Relaxed structures from a DFT study of an adatom of N on the S face on free-standing monolayer MoSSe (Janus 2H)

They can include metastable forms and reference structures, such as a clean host or a free molecule. Learned potentials proposed many of the starting structures, and made any amorphous part.

A slab (Mo36NS36Se36, charge -1), relaxed in rev-vdW-DF2:
109
Lattice="19.416 0 0 -9.708 16.8147 0 0 0 19" pbc="T T F"
Se -0.001 1.891 7.108
Se 3.232 1.866 7.134
Se 6.471 1.866 7.141
Se 9.709 1.866 7.142
Se 12.948 1.866 7.135
Se 16.18 1.891 7.108
Se -1.618 4.676 7.139
Se 1.617 4.677 7.138
Se 4.852 4.671 7.142
Se 8.09 4.671 7.143
Se 11.328 4.671 7.142
Se 14.563 4.677 7.139
Se -3.235 7.476 7.146
Se -0.001 7.476 7.145
Se 3.233 7.475 7.145
Se 6.471 7.475 7.142
Se 9.71 7.475 7.142
Se 12.947 7.475 7.146
Se -4.851 10.275 7.146
Se -1.618 10.275 7.148
Se 1.615 10.275 7.145
Se 4.848 10.274 7.139
Se 8.09 10.281 7.135
Se 11.332 10.274 7.139
Se -6.468 13.076 7.139
Se -3.234 13.075 7.145
Se -0.002 13.075 7.145
Se 3.231 13.076 7.139
Se 6.452 13.068 7.108
Se 9.728 13.068 7.108
Se -8.071 15.869 7.107
Se -4.849 15.876 7.138
Se -1.618 15.877 7.144
Se 1.613 15.876 7.138
Se 4.834 15.869 7.108
Se 8.089 15.881 7.128
Mo 0.024 0.013 8.797
Mo 16.155 0.014 8.798
Mo 1.609 2.804 8.835
Mo 4.851 2.801 8.844
Mo 8.09 2.801 8.847
Mo 11.329 2.801 8.845
Mo 14.571 2.804 8.836
Mo 17.798 2.799 8.834
Mo -3.236 5.608 8.849
Mo 0 5.608 8.848
Mo 3.234 5.605 8.848
Mo 6.471 5.606 8.847
Mo 9.709 5.606 8.848
Mo 12.946 5.605 8.849
Mo 4.853 8.409 8.848
Mo 8.09 8.411 8.845
Mo 11.327 8.409 8.849
Mo -6.469 11.209 8.848
Mo 3.233 11.209 8.848
Mo 6.466 11.217 8.835
Mo 9.714 11.217 8.835
Mo -8.092 14.014 8.833
Mo -4.851 14.011 8.848
Mo 1.615 14.011 8.848
Mo 4.856 14.013 8.833
Mo 8.089 13.985 8.798
Mo -6.476 16.806 8.834
Mo -3.237 16.813 8.848
Mo 0 16.813 8.848
Mo 3.239 16.806 8.835
Mo -4.852 8.409 8.853
Mo -1.618 8.408 8.854
Mo 1.616 8.409 8.852
Mo -3.235 11.209 8.854
Mo -0.001 11.209 8.854
Mo -1.618 14.01 8.852
S -0.005 1.851 10.365
S 3.225 1.862 10.368
S 6.468 1.867 10.379
S 9.711 1.867 10.38
S 12.954 1.862 10.369
S 16.186 1.851 10.366
S -1.618 4.662 10.376
S 1.614 4.665 10.378
S 4.851 4.668 10.379
S 8.09 4.671 10.38
S 11.328 4.668 10.38
S 14.566 4.665 10.379
S -3.235 7.472 10.387
S -0.001 7.472 10.387
S 3.236 7.473 10.383
S 6.473 7.477 10.38
S 9.707 7.477 10.38
S 12.944 7.474 10.384
S -4.854 10.277 10.387
S -1.618 10.276 10.388
S 1.618 10.277 10.387
S 4.856 10.282 10.378
S 8.09 10.288 10.369
S 11.323 10.282 10.379
S -6.479 13.083 10.375
S -3.237 13.078 10.386
S 0.001 13.078 10.386
S 3.243 13.083 10.375
S 6.484 13.092 10.366
S 9.696 13.092 10.365
S -8.108 15.884 10.365
S -4.861 15.88 10.378
S -1.618 15.88 10.383
S 1.624 15.879 10.379
S 4.871 15.884 10.365
S 8.09 15.881 10.393
N 8.091 15.882 11.893
